Relaxed crystal structures

BiZnReO6 (P21212), relaxed in r2SCAN:
{"group": "P2_12_12", "cell": {"a": 5.465, "b": 5.129, "c": 8.893}, "sites": [["Zn", "2a", 0, 0, 0.0104], ["Bi", "2b", 0, 0.5, 0.7434], ["Re", "2b", 0, 0.5, 0.2976], ["O", "4c", 0.3052, 0.2438, 0.1086], ["O", "4c", 0.1577, 0.7542, 0.2051], ["O", "4c", 0.2049, 0.3616, 0.4199]]}

TlZnBO3 (P-1), relaxed in r2SCAN:
{"group": "P-1", "cell": {"a": 5.1, "b": 4.993, "c": 8.976, "alpha": 86.07, "beta": 78.81, "gamma": 119.03}, "sites": [["Tl", "2i", 0.3925, 0.7264, 0.3476], ["Zn", "2i", 0.1707, 0.1646, 0.1048], ["B", "2i", 0.7861, 0.4474, 0.1634], ["O", "2i", 0.8159, 0.7382, 0.1209], ["O", "2i", 0.5057, 0.1855, 0.1743], ["O", "2i", 0.0251, 0.4249, 0.197]]}

KTlZn2(BO3)2 (P-1), relaxed in r2SCAN:
{"group": "P-1", "cell": {"a": 5.248, "b": 9.892, "c": 8.267, "alpha": 87.83, "beta": 77.91, "gamma": 118.76}, "sites": [["K", "2i", 0.4043, 0.1248, 0.3768], ["Tl", "2i", 0.3572, 0.5979, 0.3633], ["Zn", "2i", 0.1357, 0.8452, 0.1411], ["Zn", "2i", 0.1529, 0.3252, 0.1034], ["B", "2i", 0.7401, 0.9686, 0.2006], ["B", "2i", 0.7625, 0.4718, 0.1742], ["O", "2i", 0.834, 0.1089, 0.1007], ["O", "2i", 0.8195, 0.6255, 0.1394], ["O", "2i", 0.4369, 0.859, 0.2447], ["O", "2i", 0.4845, 0.3512, 0.1795], ["O", "2i", -0.0693, 0.9429, 0.2699], ["O", "2i", -0.0214, 0.4445, 0.2112]]}

Tl2ZnB2O5 (C2), relaxed in r2SCAN:
{"group": "C2", "cell": {"a": 6.662, "b": 8.92, "c": 6.454, "beta": 122.01}, "sites": [["Tl", "4c", 0.6863, 0.099, 0.3422], ["Zn", "2a", 0, -0.0307, 0], ["B", "4c", 0.2247, 0.257, 0.1292], ["O", "4c", 0.248, 0.1123, 0.2137], ["O", "4c", 0.4183, 0.3359, 0.1793], ["O", "2a", 0, 0.3252, 0]]}

Tl2ZnB2O5 (P1), relaxed in r2SCAN:
{"group": "P1", "cell": {"a": 5.489, "b": 5.609, "c": 6.452, "alpha": 105.79, "beta": 110.78, "gamma": 106.74}, "sites": [["Tl", "1a", 0.5873, 0.7853, 0.3422], ["Tl", "1a", 0.1617, 0.4533, 0.6499], ["Zn", "1a", 0.0026, 0.9905, -0.0083], ["B", "1a", 0.9449, 0.493, 0.1032], ["B", "1a", 0.4786, 0.0592, 0.8431], ["O", "1a", 0.1062, 0.3671, 0.202], ["O", "1a", 0.5963, 0.8856, 0.7741], ["O", "1a", 0.0735, 0.7628, 0.1586], ["O", "1a", 0.2009, 0.9584, 0.7968], ["O", "1a", 0.645, 0.3454, -0.0459]]}

Tl2ZnB2O5 (C2/c), relaxed in r2SCAN:
{"group": "C2/c", "cell": {"a": 11.719, "b": 8.434, "c": 7.326, "beta": 122.47}, "sites": [["Tl", "8f", 0.3221, 1.0444, 0.8872], ["Zn", "4e", 0, 0.8681, 0.25], ["B", "8f", 0.0704, 0.1673, 0.4523], ["O", "8f", 0.1265, 0.0211, 0.4725], ["O", "8f", 0.0862, 0.2476, 0.6267], ["O", "4e", 0, 0.2438, 0.25]]}

Tl2ZnB2O5 (P-1), relaxed in r2SCAN:
{"group": "P-1", "cell": {"a": 6.346, "b": 8.468, "c": 7.413, "alpha": 119.01, "beta": 116.12, "gamma": 69.53}, "sites": [["Tl", "2i", 0.2717, 0.3328, 0.8922], ["Tl", "2i", 0.7355, 0.6668, 0.62], ["Zn", "2i", 0.1767, 0.9109, 0.2797], ["B", "2i", 0.8288, 0.1982, 0.4322], ["B", "2i", 0.7287, 0.0496, 0.0294], ["O", "2i", 0.0715, 0.155, 0.4867], ["O", "2i", 0.8687, 0.8862, 0.0357], ["O", "2i", 0.7133, 0.2535, 0.5758], ["O", "2i", 0.6142, 0.0773, 0.8391], ["O", "2i", 0.6896, 0.1927, 0.2199]]}

KTlZnB2O5 (P-1), relaxed in r2SCAN:
{"group": "P-1", "cell": {"a": 6.556, "b": 7.432, "c": 7.378, "alpha": 111.45, "beta": 113.28, "gamma": 72.07}, "sites": [["Tl", "2i", 0.2609, 0.3466, 0.8383], ["K", "2i", 0.6775, 0.6924, 0.6646], ["Zn", "2i", 0.161, 0.8948, 0.2718], ["B", "2i", 0.8547, 0.2172, 0.4215], ["B", "2i", 0.7381, 0.0664, 0.041], ["O", "2i", 0.083, 0.1596, 0.4575], ["O", "2i", 0.8663, 0.885, 0.054], ["O", "2i", 0.7576, 0.292, 0.5736], ["O", "2i", 0.6282, 0.109, 0.8559], ["O", "2i", 0.7073, 0.2117, 0.2191]]}

CsTlZnB2O5 (P-1), relaxed in r2SCAN:
{"group": "P-1", "cell": {"a": 6.791, "b": 7.262, "c": 7.435, "alpha": 93.92, "beta": 113.8, "gamma": 78.28}, "sites": [["Tl", "2i", 0.2582, 0.3095, 0.729], ["Cs", "2i", 0.706, 0.6154, 0.7617], ["Zn", "2i", 0.1604, 0.9149, 0.3027], ["B", "2i", 0.8495, 0.2061, 0.3576], ["B", "2i", 0.743, 0.0647, 0.022], ["O", "2i", 0.0718, 0.158, 0.4082], ["O", "2i", 0.8735, 0.8928, 0.0888], ["O", "2i", 0.7604, 0.2695, 0.4902], ["O", "2i", 0.6383, 0.1114, 0.8259], ["O", "2i", 0.7065, 0.1975, 0.1578]]}

CsTl3Zn2B4O10 (P-1), relaxed in r2SCAN:
{"group": "P-1", "cell": {"a": 13.002, "b": 7.498, "c": 7.413, "alpha": 96.64, "beta": 115.3, "gamma": 79.42}, "sites": [["Tl", "2i", 0.1383, 0.3166, 0.7504], ["Tl", "2i", 0.6394, 0.3135, 0.7515], ["Cs", "2i", 0.3561, 0.6157, 0.7429], ["Tl", "2i", 0.858, 0.6716, 0.761], ["Zn", "2i", 0.0841, 0.9062, 0.3095], ["Zn", "2i", 0.5851, 0.9254, 0.3115], ["B", "2i", 0.416, 0.1953, 0.3561], ["B", "2i", 0.9294, 0.2009, 0.3581], ["B", "2i", 0.3671, 0.0474, 0.016], ["B", "2i", 0.8687, 0.0571, 0.0153], ["O", "2i", 0.0459, 0.1521, 0.4145], ["O", "2i", 0.5332, 0.1588, 0.4216], ["O", "2i", 0.4357, 0.8873, 0.0885], ["O", "2i", 0.9328, 0.8923, 0.0801], ["O", "2i", 0.3626, 0.2491, 0.4812], ["O", "2i", 0.8833, 0.2624, 0.491], ["O", "2i", 0.3129, 0.0812, 0.8171], ["O", "2i", 0.812, 0.0905, 0.8153], ["O", "2i", 0.3463, 0.1832, 0.1496], ["O", "2i", 0.8553, 0.1935, 0.1525]]}

KTl3Zn2B4O10 (P-1), relaxed in r2SCAN:
{"group": "P-1", "cell": {"a": 12.927, "b": 7.865, "c": 7.399, "alpha": 115.21, "beta": 113.99, "gamma": 71.14}, "sites": [["Tl", "2i", 0.1325, 0.3424, 0.8613], ["Tl", "2i", 0.6338, 0.3361, 0.8614], ["K", "2i", 0.3492, 0.6793, 0.65], ["Tl", "2i", 0.8541, 0.6761, 0.6443], ["Zn", "2i", 0.084, 0.903, 0.2723], ["Zn", "2i", 0.5842, 0.8999, 0.2722], ["B", "2i", 0.4256, 0.2109, 0.4318], ["B", "2i", 0.9206, 0.2066, 0.4303], ["B", "2i", 0.3683, 0.0618, 0.0418], ["B", "2i", 0.8669, 0.0589, 0.0406], ["O", "2i", 0.0374, 0.1546, 0.4733], ["O", "2i", 0.542, 0.158, 0.4712], ["O", "2i", 0.433, 0.8877, 0.0502], ["O", "2i", 0.9338, 0.8855, 0.048], ["O", "2i", 0.3742, 0.2806, 0.5844], ["O", "2i", 0.8673, 0.2712, 0.5785], ["O", "2i", 0.3124, 0.0977, 0.8563], ["O", "2i", 0.811, 0.0916, 0.8529], ["O", "2i", 0.3534, 0.2085, 0.2275], ["O", "2i", 0.8501, 0.204, 0.2242]]}

KTl3Zn2B4O10 (P-1), relaxed in r2SCAN:
{"group": "P-1", "cell": {"a": 6.431, "b": 15.744, "c": 7.392, "alpha": 114.24, "beta": 114.29, "gamma": 71.17}, "sites": [["K", "2i", 0.6931, 0.088, 0.6977], ["Tl", "2i", 0.2629, 0.4172, 0.8984], ["Tl", "2i", 0.7293, 0.0809, 0.1894], ["Tl", "2i", 0.2749, 0.4132, 0.3923], ["Zn", "2i", 0.1629, 0.1982, 0.3207], ["Zn", "2i", 0.8236, 0.2933, 0.7651], ["B", "2i", 0.8292, 0.3485, 0.4641], ["B", "2i", 0.7271, 0.2757, 0.0783], ["B", "2i", 0.1494, 0.141, 0.6169], ["B", "2i", 0.2603, 0.2186, 1.0052], ["O", "2i", 0.0656, 0.3226, 0.5151], ["O", "2i", 0.8624, 0.1902, 0.0936], ["O", "2i", 0.7149, 0.3778, 0.6049], ["O", "2i", 0.6131, 0.2918, 0.8899], ["O", "2i", 0.6926, 0.3489, 0.2582], ["O", "2i", 0.9147, 0.1647, 0.5775], ["O", "2i", 0.1251, 0.3044, 0.9925], ["O", "2i", 0.2496, 0.1066, 0.4636], ["O", "2i", 0.371, 0.202, 0.1941], ["O", "2i", 0.2978, 0.147, 0.8244]]}

KTl3Zn2B4O10 (P1), relaxed in r2SCAN:
{"group": "P1", "cell": {"a": 10.967, "b": 5.559, "c": 6.443, "alpha": 107.16, "beta": 109.06, "gamma": 106.04}, "sites": [["Tl", "1a", 0.2937, 0.7853, 0.3422], ["Tl", "1a", 0.792, 0.8206, 0.319], ["K", "1a", 0.1019, 0.4688, 0.664], ["Tl", "1a", 0.5894, 0.4525, 0.6268], ["Zn", "1a", 0.0053, 0.993, 0.962], ["Zn", "1a", 0.5083, 1.0227, 0.9831], ["B", "1a", 0.4827, 0.5392, 0.1057], ["B", "1a", 0.9754, 0.4864, 0.078], ["B", "1a", 0.2507, 0.1033, 0.8412], ["B", "1a", 0.7456, 0.0633, 0.8319], ["O", "1a", 0.0498, 0.3646, 0.1925], ["O", "1a", 0.5662, 0.4115, 0.1904], ["O", "1a", 0.3111, 0.9254, 0.7844], ["O", "1a", 0.8053, 0.8901, 0.7506], ["O", "1a", 0.0436, 0.7357, 0.0868], ["O", "1a", 0.5444, 0.8139, 0.1699], ["O", "1a", 0.1101, 1.0194, 0.7718], ["O", "1a", 0.6091, 0.9584, 0.7904], ["O", "1a", 0.3358, 0.3937, 0.9644], ["O", "1a", 0.8263, 0.3512, 0.9478]]}

CsTlZnB2O5 (P1), relaxed in r2SCAN:
{"group": "P1", "cell": {"a": 5.592, "b": 5.521, "c": 6.433, "alpha": 110.37, "beta": 96.49, "gamma": 108.69}, "sites": [["Tl", "1a", 0.5873, 0.7853, 0.335], ["Cs", "1a", 0.2763, 0.3214, 0.6612], ["Zn", "1a", 0.0902, 0.9681, 1.0163], ["B", "1a", 1.0034, 0.4883, 0.1558], ["B", "1a", 0.614, 0.0323, 0.9106], ["O", "1a", 0.1734, 0.3695, 0.1984], ["O", "1a", 0.7592, 0.8855, 0.8187], ["O", "1a", 0.0876, 0.769, 0.2145], ["O", "1a", 0.3508, 0.9145, 0.8554], ["O", "1a", 0.7358, 0.324, 1.0562]]}

CsTlZnB2O5 (P21/c), relaxed in r2SCAN:
{"group": "P2_1/n", "cell": {"a": 12.496, "b": 8.517, "c": 7.338, "beta": 122.9}, "sites": [["Tl", "4e", 0.2984, 0.0466, 0.8909], ["Cs", "4e", 0.6645, 0.0631, 0.5692], ["Zn", "4e", 0.0086, 0.8784, 0.2618], ["B", "4e", 0.0654, 0.1742, 0.4589], ["B", "4e", 0.9351, 0.1663, 0.0527], ["O", "4e", 0.1216, 0.0304, 0.4848], ["O", "4e", 0.8815, 0.0236, 0.0399], ["O", "4e", 0.0765, 0.252, 0.6315], ["O", "4e", 0.9237, 0.2407, 0.8783], ["O", "4e", 0.001, 0.2475, 0.2539]]}
